Relaxed structures: Fm-3m Al(110) on Fd-3m ZrMo2(110)

11 cells of Al(110) on 3 of ZrMo2(110), with [3-3-2] along [1-1-2]; the film is strained by −0.4% and −0.4% in the plane and +0.6% along its normal. The learned potential PET-MAD placed the film on the substrate, for up to three pairs of terminations. DFT then relaxed up to 6 Å on each side of the interface, with the rest of the substrate held and the rest of the film rigid, and the same atoms of each slab alone.

The interface (Al99Mo60Zr30), relaxed in r2SCAN+rVV10:
189
Lattice="5.3648 7.587 0 -10.7296 7.587 0 0 0 38.4" pbc="T T F"
Mo -2.677 2.633 6.551
Mo -8.042 10.22 6.551
Mo -2.677 10.22 6.551
Zr 0.004 3.604 7.608
Zr -2.676 5.555 7.607
Zr 2.689 5.555 7.607
Mo -9.425 8.378 7.575
Mo -6.654 8.38 7.573
Mo -4.06 8.378 7.575
Mo -1.289 8.38 7.573
Mo 1.305 8.378 7.575
Mo 4.075 8.38 7.573
Zr -5.361 11.191 7.608
Zr 0.004 11.191 7.608
Zr -2.676 13.142 7.607
Mo -5.356 6.591 8.731
Mo 0.009 6.591 8.731
Mo -5.356 14.178 8.731
Mo -2.678 2.785 8.937
Mo -8.043 10.372 8.937
Mo -2.678 10.372 8.937
Zr 0.001 1.856 10.215
Mo -6.687 4.749 10.191
Mo -4.036 4.748 10.191
Mo -1.322 4.749 10.191
Mo 1.329 4.748 10.191
Zr -8.044 7.565 10.17
Zr -2.68 7.565 10.17
Zr 2.685 7.565 10.17
Zr -5.364 9.443 10.215
Zr 0.001 9.443 10.215
Mo -6.687 12.336 10.191
Mo -4.036 12.335 10.191
Mo -2.681 2.861 11.542
Mo -5.365 6.624 11.538
Mo 0 6.624 11.538
Mo -8.046 10.448 11.542
Mo -2.681 10.448 11.542
Mo -5.365 14.211 11.538
Mo -1.341 0.948 12.859
Zr -5.365 3.793 12.859
Zr 0 3.793 12.859
Zr -8.047 5.69 12.859
Zr -2.682 5.69 12.859
Zr 2.682 5.69 12.859
Mo -9.388 8.535 12.859
Mo -6.706 8.535 12.859
Mo -4.024 8.535 12.859
Mo -1.341 8.535 12.859
Mo 1.341 8.535 12.859
Zr -5.365 11.38 12.859
Mo -2.68 2.854 14.205
Mo -5.363 6.628 14.171
Mo -0.002 6.638 14.182
Mo -8.05 10.436 14.2
Mo -2.684 10.443 14.194
Mo -5.368 14.213 14.18
Zr -0.001 1.896 15.546
Zr -8.056 7.58 15.526
Zr -2.679 7.616 15.544
Zr 2.68 7.602 15.537
Zr -5.364 9.486 15.534
Zr -0.006 9.496 15.545
Mo -4.024 4.75 15.553
Mo -1.337 4.754 15.565
Mo 1.342 4.751 15.555
Mo -6.705 12.332 15.559
Mo -4.026 12.32 15.569
Mo -1.351 12.323 15.561
Mo -5.37 6.619 16.83
Mo -2.674 2.876 16.896
Mo -0.008 6.651 16.852
Mo -8.05 10.448 16.874
Mo -2.682 10.449 16.913
Mo -5.363 14.199 16.868
Mo -6.729 8.46 18.128
Mo 1.328 8.522 18.142
Mo -1.297 0.928 18.198
Zr -5.363 3.81 18.199
Zr 0.02 3.804 18.224
Zr -2.672 5.717 18.195
Zr 2.695 5.714 18.212
Mo -9.419 8.483 18.181
Mo -4.06 8.549 18.194
Zr -5.367 11.356 18.221
Zr -2.693 13.241 18.237
Mo -1.369 8.586 18.257
Al -5.391 6.563 19.47
Al -0.019 6.632 19.504
Mo -8.094 10.328 19.541
Mo -2.535 2.795 19.602
Al -5.401 14.18 19.579
Mo -2.795 10.328 19.78
Al 2.636 7.785 20.399
Al -5.654 9.284 20.378
Al 0.372 9.531 20.374
Al 0.055 1.868 20.507
Al -2.92 7.629 20.483
Al -8.109 7.692 20.474
Al -3.913 4.719 20.754
Al 1.444 4.771 20.756
Al -6.6 12.034 20.802
Al -1.24 4.616 20.883
Al -1.229 12.184 20.942
Al -3.899 12.474 20.981
Al -1.522 9.412 22.01
Al -8.36 10.218 22.122
Al -0.903 6.785 22.221
Al -5.063 6.884 22.171
Al -4.119 10.058 22.25
Al -2.341 2.434 22.28
Al 3.055 6.315 22.467
Al -4.989 14.574 22.505
Al -7.63 6.465 22.889
Al 0.518 10.844 22.863
Al 1.152 8.131 23.189
Al -3.085 5.272 23.33
Al 0.1 2.017 23.38
Al 0.725 4.831 23.357
Al -6.441 8.96 23.366
Al -6.054 11.871 23.396
Al -2.168 11.461 23.542
Al -2.931 7.987 23.591
Al -1.515 3.731 24.839
Al -8.873 8.006 24.779
Al 3.347 8.591 24.782
Al -8.316 10.702 24.809
Al -4.023 12.932 24.826
Al -0.985 6.533 24.892
Al -5.046 7.213 24.923
Al -0.647 9.348 24.854
Al -4.419 10.088 24.912
Al -5.389 4.578 25.017
Al 2.823 5.882 24.986
Al 0.167 2.104 26.309
Al -3.734 2.794 26.309
Al 0.655 4.863 26.309
Al -3.247 5.553 26.309
Al -7.148 6.243 26.309
Al 1.143 7.622 26.309
Al -2.759 8.312 26.309
Al -6.661 9.002 26.309
Al -2.271 11.071 26.309
Al -6.173 11.761 26.309
Al -5.685 14.519 26.309
Al -1.54 3.826 27.752
Al -5.442 4.516 27.752
Al 2.849 5.895 27.752
Al -1.053 6.585 27.752
Al -4.954 7.275 27.752
Al -8.856 7.965 27.752
Al 3.337 8.654 27.752
Al -0.565 9.344 27.752
Al -4.467 10.034 27.752
Al -8.368 10.724 27.752
Al -3.979 12.793 27.752
Al 0.168 2.1 29.13
Al -3.734 2.789 29.13
Al 0.656 4.859 29.13
Al -3.246 5.548 29.13
Al -7.148 6.238 29.13
Al 1.143 7.617 29.13
Al -2.758 8.307 29.13
Al -6.66 8.997 29.13
Al -2.271 11.066 29.13
Al -6.172 11.756 29.13
Al -5.684 14.515 29.13
Al -1.54 3.817 30.605
Al -5.441 4.507 30.605
Al 2.85 5.886 30.605
Al -1.052 6.576 30.605
Al -4.954 7.266 30.605
Al -8.855 7.955 30.605
Al 3.337 8.645 30.605
Al -0.564 9.335 30.605
Al -4.466 10.025 30.605
Al -8.367 10.714 30.605
Al -3.978 12.784 30.605
Al 0.168 2.091 31.934
Al -3.734 2.78 31.934
Al 0.655 4.849 31.934
Al -3.246 5.539 31.934
Al -7.148 6.229 31.934
Al 1.143 7.608 31.934
Al -2.759 8.298 31.934
Al -6.661 8.988 31.934
Al -2.271 11.057 31.934
Al -6.173 11.747 31.934
Al -5.685 14.506 31.934

The strained slab of Fm-3m Al(110) alone (Al99), relaxed in r2SCAN+rVV10:
99
Lattice="5.3648 7.587 0 -10.7296 7.587 0 0 0 25.6" pbc="T T F"
Al 0.156 2.115 7.135
Al -3.746 2.805 7.135
Al 0.644 4.874 7.135
Al -3.258 5.564 7.135
Al -7.16 6.253 7.135
Al 1.131 7.633 7.135
Al -2.771 8.323 7.135
Al -6.672 9.012 7.135
Al -2.283 11.082 7.135
Al -6.185 11.771 7.135
Al -5.697 14.53 7.135
Al -1.551 3.84 8.493
Al -5.453 4.53 8.493
Al 2.838 5.909 8.493
Al -1.064 6.599 8.494
Al -4.965 7.289 8.493
Al -8.867 7.978 8.493
Al 3.326 8.668 8.493
Al -0.576 9.358 8.493
Al -4.477 10.047 8.493
Al -8.379 10.737 8.493
Al -3.99 12.806 8.493
Al 0.156 2.116 9.937
Al -3.746 2.806 9.937
Al 0.643 4.875 9.937
Al -3.258 5.565 9.937
Al -7.16 6.254 9.937
Al 1.131 7.634 9.937
Al -2.77 8.324 9.937
Al -6.672 9.013 9.937
Al -2.283 11.082 9.937
Al -6.184 11.772 9.937
Al -5.697 14.531 9.937
Al -1.551 3.842 11.357
Al -5.453 4.532 11.357
Al 2.838 5.911 11.357
Al -1.064 6.601 11.357
Al -4.965 7.291 11.357
Al -8.867 7.98 11.357
Al 3.326 8.67 11.357
Al -0.576 9.36 11.357
Al -4.478 10.05 11.357
Al -8.379 10.739 11.357
Al -3.99 12.808 11.356
Al 0.156 2.119 12.791
Al -3.746 2.809 12.791
Al 0.644 4.878 12.791
Al -3.258 5.568 12.791
Al -7.16 6.258 12.791
Al 1.131 7.637 12.791
Al -2.77 8.327 12.791
Al -6.672 9.016 12.791
Al -2.283 11.086 12.791
Al -6.184 11.775 12.791
Al -5.697 14.534 12.791
Al -1.552 3.841 14.234
Al -5.454 4.531 14.234
Al 2.837 5.91 14.234
Al -1.064 6.6 14.234
Al -4.966 7.29 14.234
Al -8.868 7.979 14.234
Al 3.325 8.669 14.234
Al -0.576 9.359 14.234
Al -4.478 10.049 14.234
Al -8.38 10.738 14.234
Al -3.99 12.808 14.234
Al 0.157 2.114 15.612
Al -3.745 2.804 15.612
Al 0.644 4.873 15.612
Al -3.257 5.563 15.612
Al -7.159 6.253 15.612
Al 1.132 7.632 15.612
Al -2.77 8.322 15.612
Al -6.671 9.012 15.612
Al -2.282 11.081 15.612
Al -6.184 11.77 15.612
Al -5.696 14.529 15.612
Al -1.551 3.832 17.087
Al -5.453 4.522 17.087
Al 2.838 5.901 17.087
Al -1.063 6.591 17.087
Al -4.965 7.28 17.087
Al -8.867 7.97 17.087
Al 3.326 8.66 17.087
Al -0.576 9.35 17.087
Al -4.477 10.039 17.087
Al -8.379 10.729 17.087
Al -3.99 12.798 17.087
Al 0.156 2.105 18.416
Al -3.746 2.795 18.416
Al 0.644 4.864 18.416
Al -3.258 5.554 18.416
Al -7.16 6.244 18.416
Al 1.131 7.623 18.416
Al -2.77 8.313 18.416
Al -6.672 9.003 18.416
Al -2.283 11.072 18.416
Al -6.184 11.761 18.416
Al -5.697 14.52 18.416

The interface (Al99Mo60Zr30), relaxed in r2SCAN+rVV10:
189
Lattice="5.3648 7.587 0 -10.7296 7.587 0 0 0 38.4" pbc="T T F"
Mo -2.67 2.821 6.645
Mo -5.354 6.656 6.638
Mo 0.011 6.656 6.638
Mo -8.034 10.408 6.645
Mo -2.67 10.408 6.645
Mo -5.354 14.243 6.638
Mo -1.335 0.945 7.725
Mo -9.381 8.531 7.723
Mo -6.699 8.532 7.725
Mo -4.016 8.531 7.723
Mo -1.335 8.532 7.725
Mo 1.349 8.531 7.723
Zr -5.359 3.804 7.812
Zr 0.006 3.804 7.812
Zr -2.676 5.68 7.81
Zr 2.689 5.68 7.81
Zr -5.359 11.391 7.812
Zr -2.676 13.267 7.81
Mo -2.678 2.862 9.083
Mo -5.36 6.621 9.084
Mo 0.005 6.621 9.084
Mo -8.042 10.449 9.083
Mo -2.678 10.449 9.083
Mo -5.359 14.208 9.084
Zr 0.002 1.896 10.398
Mo -6.703 4.742 10.422
Mo -4.021 4.742 10.423
Mo -1.338 4.742 10.422
Mo 1.344 4.742 10.423
Zr -8.046 7.591 10.395
Zr -2.681 7.591 10.395
Zr 2.684 7.591 10.395
Zr -5.363 9.483 10.398
Zr 0.002 9.483 10.398
Mo -6.703 12.329 10.422
Mo -4.021 12.329 10.423
Mo -2.682 2.845 11.738
Mo -5.365 6.639 11.738
Mo 0 6.639 11.738
Mo -8.047 10.432 11.738
Mo -2.682 10.432 11.738
Mo -5.365 14.226 11.738
Mo -1.341 0.948 13.079
Zr -5.365 3.793 13.079
Zr 0 3.793 13.079
Zr -8.047 5.69 13.079
Zr -2.682 5.69 13.079
Zr 2.682 5.69 13.079
Mo -9.388 8.535 13.079
Mo -6.706 8.535 13.079
Mo -4.024 8.535 13.079
Mo -1.341 8.535 13.079
Mo 1.341 8.535 13.079
Zr -5.365 11.38 13.079
Mo -2.676 2.851 14.399
Mo -5.371 6.639 14.399
Mo 0.002 6.621 14.415
Mo -8.053 10.447 14.421
Mo -2.682 10.441 14.392
Mo -5.371 14.222 14.402
Zr 0.001 1.905 15.787
Mo -1.336 4.747 15.799
Mo 1.335 4.734 15.818
Mo -6.706 4.757 15.76
Mo -4.015 4.753 15.764
Zr -8.06 7.611 15.772
Zr -2.677 7.585 15.756
Zr 2.678 7.574 15.778
Zr -5.381 9.489 15.762
Zr 0.009 9.475 15.752
Mo -6.721 12.321 15.797
Mo -4.037 12.334 15.763
Mo -2.685 10.457 17.029
Mo -2.679 2.869 17.054
Mo -5.37 6.636 17.066
Mo 0 6.599 17.124
Mo -5.38 14.206 17.062
Mo -8.068 10.461 17.15
Zr -5.364 3.819 18.382
Mo -1.309 8.524 18.392
Mo 1.363 8.491 18.407
Mo 4.023 8.533 18.413
Mo -6.744 8.563 18.441
Mo -4.04 8.564 18.371
Zr -2.699 13.284 18.414
Zr -0.008 3.782 18.538
Zr -2.685 5.724 18.47
Zr 2.66 5.681 18.525
Mo -9.415 8.559 18.468
Zr -5.387 11.367 18.457
Al -2.689 2.875 19.642
Al -2.604 10.5 19.622
Al -5.353 6.678 19.708
Al -5.377 14.157 19.656
Al 0.023 6.619 19.832
Al -8.126 10.404 19.904
Al -2.7 7.936 20.617
Al 0.054 9.405 20.609
Al -8.068 7.6 20.69
Al 2.745 7.711 20.733
Al -5.364 9.413 20.675
Al -0.124 1.724 20.791
Al -4.15 4.657 20.918
Al -4.047 12.187 20.953
Al -1.458 4.758 21.106
Al -6.792 4.93 21.071
Al -6.69 12.289 21.057
Al 1.296 4.726 21.397
Al -3.119 2.537 22.216
Al -5.055 14.312 22.239
Al -1.971 10.246 22.272
Al -5.771 7.117 22.442
Al -3.165 6.487 22.714
Al -7.807 10.444 23.014
Al -4.17 9.219 23.136
Al -0.411 6.229 23.206
Al -0.774 3.413 23.3
Al 3.893 8.345 23.297
Al 0.087 8.931 23.343
Al -4.967 4.335 23.384
Al 3.368 5.631 23.391
Al -8.239 7.699 23.383
Al -3.374 12.368 23.471
Al 0.787 1.74 24.743
Al 1.268 4.488 24.709
Al -5.648 11.34 24.67
Al -3.155 2.436 24.848
Al -6.587 5.925 24.82
Al 1.722 7.263 24.781
Al -2.181 7.951 24.774
Al -6.121 8.634 24.838
Al -2.603 5.136 24.865
Al -1.681 10.672 24.868
Al -5.112 14.149 24.872
Al -0.956 3.454 26.249
Al -4.858 4.144 26.249
Al 3.433 5.523 26.249
Al -0.469 6.213 26.249
Al -4.37 6.903 26.249
Al -8.272 7.592 26.249
Al 3.921 8.282 26.249
Al 0.019 8.972 26.249
Al -3.882 9.662 26.249
Al -7.784 10.351 26.249
Al -3.395 12.42 26.249
Al 0.75 1.727 27.693
Al -3.152 2.417 27.693
Al 1.238 4.486 27.693
Al -2.664 5.176 27.693
Al -6.566 5.866 27.693
Al 1.725 7.245 27.693
Al -2.176 7.935 27.693
Al -6.078 8.625 27.693
Al -1.689 10.694 27.693
Al -5.59 11.383 27.693
Al -5.103 14.143 27.693
Al -0.956 3.449 29.07
Al -4.857 4.139 29.07
Al 3.434 5.518 29.07
Al -0.468 6.208 29.07
Al -4.37 6.898 29.07
Al -8.271 7.588 29.07
Al 3.922 8.277 29.07
Al 0.02 8.967 29.07
Al -3.882 9.657 29.07
Al -7.784 10.347 29.07
Al -3.394 12.416 29.07
Al 0.751 1.718 30.545
Al -3.151 2.408 30.545
Al 1.238 4.477 30.545
Al -2.663 5.167 30.545
Al -6.565 5.856 30.545
Al 1.726 7.236 30.545
Al -2.176 7.926 30.545
Al -6.077 8.615 30.545
Al -1.688 10.685 30.545
Al -5.59 11.374 30.545
Al -5.102 14.133 30.545
Al -0.956 3.44 31.874
Al -4.858 4.13 31.874
Al 3.433 5.509 31.874
Al -0.468 6.199 31.874
Al -4.37 6.889 31.874
Al -8.272 7.579 31.874
Al 3.921 8.268 31.874
Al 0.019 8.958 31.874
Al -3.882 9.648 31.874
Al -7.784 10.338 31.874
Al -3.395 12.407 31.874

The interface (Al99Mo60Zr30), relaxed in r2SCAN+rVV10:
189
Lattice="5.3648 7.587 0 -10.7296 7.587 0 0 0 38.4" pbc="T T F"
Zr 0.007 1.972 7.008
Mo -4.004 4.738 7.029
Mo 1.361 4.738 7.029
Mo -6.684 4.755 7.045
Mo -1.319 4.755 7.045
Zr -8.042 7.522 7.008
Zr -2.677 7.522 7.008
Zr 2.688 7.522 7.008
Zr -5.358 9.559 7.008
Zr 0.007 9.559 7.008
Mo -6.684 12.342 7.045
Mo -4.004 12.325 7.029
Mo -2.676 2.867 8.113
Mo -5.357 6.629 8.12
Mo 0.008 6.629 8.12
Mo -8.041 10.454 8.113
Mo -2.676 10.454 8.113
Mo -5.357 14.216 8.12
Mo -1.34 0.954 9.493
Mo -9.388 8.534 9.493
Mo -6.705 8.541 9.493
Mo -4.023 8.534 9.493
Mo -1.34 8.541 9.493
Mo 1.341 8.534 9.493
Zr -5.362 3.812 9.555
Zr 0.003 3.812 9.555
Zr -2.681 5.678 9.554
Zr 2.684 5.678 9.554
Zr -5.362 11.399 9.555
Zr -2.681 13.265 9.554
Mo -2.683 2.834 10.866
Mo -5.364 6.649 10.869
Mo 0.001 6.649 10.869
Mo -8.048 10.421 10.866
Mo -2.683 10.421 10.866
Mo -5.364 14.236 10.869
Zr 0 1.897 12.193
Mo -6.706 4.742 12.193
Mo -4.024 4.742 12.193
Mo -1.341 4.742 12.193
Mo 1.341 4.742 12.193
Zr -8.047 7.587 12.193
Zr -2.682 7.587 12.193
Zr 2.682 7.587 12.193
Zr -5.365 9.484 12.193
Zr 0 9.484 12.193
Mo -6.706 12.329 12.193
Mo -4.024 12.329 12.193
Mo -2.682 2.845 13.534
Mo -5.365 6.639 13.534
Mo 0 6.639 13.534
Mo -8.047 10.432 13.534
Mo -2.682 10.432 13.534
Mo -5.365 14.226 13.534
Zr -2.674 5.701 14.837
Mo -4.012 8.546 14.844
Zr 0.03 3.787 14.883
Zr 2.688 5.676 14.929
Mo -9.379 8.525 14.902
Mo -6.715 8.534 14.857
Mo -1.339 8.546 14.867
Mo 1.341 8.516 14.883
Mo 4.039 8.517 14.892
Zr -5.375 11.411 14.869
Zr -0.017 11.372 14.854
Zr -2.703 13.264 14.867
Mo -2.696 2.827 16.155
Mo -5.384 6.648 16.174
Mo 0.017 6.641 16.224
Mo -2.659 10.434 16.236
Mo -8.003 10.417 16.27
Mo -5.397 14.242 16.28
Mo -4.133 4.779 17.432
Mo -1.347 4.765 17.351
Zr -5.23 9.472 17.364
Zr 0.073 1.902 17.545
Zr -8.069 7.514 17.498
Zr -2.709 7.616 17.465
Zr 2.669 7.645 17.538
Mo -4.054 12.32 17.485
Mo -1.41 12.29 17.543
Zr -0.05 9.445 17.552
Mo 1.438 4.61 17.682
Mo -6.686 12.301 17.689
Mo -2.889 2.96 18.756
Mo 0.066 6.493 18.905
Mo -5.522 6.569 18.916
Mo -7.333 9.839 18.907
Mo -2.629 10.425 19.201
Mo -5.478 14.145 19.22
Al -2.666 5.627 19.517
Al -0.608 3.923 19.678
Al -5.09 11.342 19.731
Al -0.078 11.413 19.747
Al -2.892 13.23 19.689
Al -1.426 1.232 19.943
Al 2.655 6.232 19.927
Al -4.685 8.736 20.002
Al -1.392 8.238 20.051
Al -9.166 8.427 20.119
Al 1.236 8.631 20.172
Al 1.923 3.722 20.263
Al -3.288 3.586 21.327
Al -6.777 7.118 21.326
Al 0.375 5.808 21.502
Al -3.853 6.56 21.542
Al -6.779 9.935 21.542
Al -6.286 12.672 21.604
Al -2.211 11.726 21.654
Al 5.063 7.598 21.845
Al -2.904 9.252 21.829
Al 0.038 2.775 21.9
Al -0.168 9.94 22.428
Al -2.21 1.738 22.946
Al 2.622 6.726 22.895
Al -3.836 13.569 22.86
Al 2.228 4 22.985
Al -1.621 4.691 23.034
Al -5.509 5.114 22.976
Al -1.244 7.45 22.953
Al -8.832 8.704 22.971
Al -4.611 10.974 22.996
Al -5.098 8.293 23.081
Al -3.826 3.545 24.377
Al 0.554 5.7 24.398
Al -3.382 6.371 24.381
Al -7.203 7.021 24.401
Al 0.998 8.409 24.403
Al -6.786 9.887 24.442
Al -2.338 11.835 24.44
Al -6.273 12.655 24.396
Al 0.061 2.918 24.504
Al 4.962 7.755 24.488
Al -2.839 9.153 24.496
Al -2.128 1.882 25.848
Al 2.261 3.951 25.848
Al -1.641 4.641 25.848
Al -5.542 5.331 25.848
Al 2.749 6.71 25.848
Al -1.153 7.4 25.848
Al -5.055 8.089 25.848
Al -8.956 8.779 25.848
Al -0.665 10.159 25.848
Al -4.567 10.848 25.848
Al -4.079 13.607 25.848
Al 0.065 2.914 27.291
Al -3.836 3.604 27.291
Al 0.553 5.673 27.291
Al -3.348 6.363 27.291
Al -7.25 7.053 27.291
Al 4.943 7.742 27.291
Al 1.041 8.432 27.291
Al -2.861 9.122 27.291
Al -6.762 9.811 27.291
Al -2.373 11.881 27.291
Al -6.275 12.57 27.291
Al -2.128 1.877 28.669
Al 2.262 3.946 28.669
Al -1.64 4.636 28.669
Al -5.542 5.326 28.669
Al 2.749 6.705 28.669
Al -1.152 7.395 28.669
Al -5.054 8.085 28.669
Al -8.956 8.774 28.669
Al -0.664 10.154 28.669
Al -4.566 10.844 28.669
Al -4.079 13.602 28.669
Al 0.066 2.905 30.144
Al -3.835 3.595 30.144
Al 0.554 5.664 30.144
Al -3.348 6.354 30.144
Al -7.249 7.043 30.144
Al 4.944 7.733 30.144
Al 1.042 8.423 30.144
Al -2.86 9.113 30.144
Al -6.762 9.802 30.144
Al -2.372 11.871 30.144
Al -6.274 12.561 30.144
Al -2.128 1.868 31.473
Al 2.261 3.937 31.473
Al -1.64 4.627 31.473
Al -5.542 5.317 31.473
Al 2.749 6.696 31.473
Al -1.153 7.386 31.473
Al -5.054 8.076 31.473
Al -8.956 8.765 31.473
Al -0.665 10.145 31.473
Al -4.567 10.835 31.473
Al -4.079 13.594 31.473
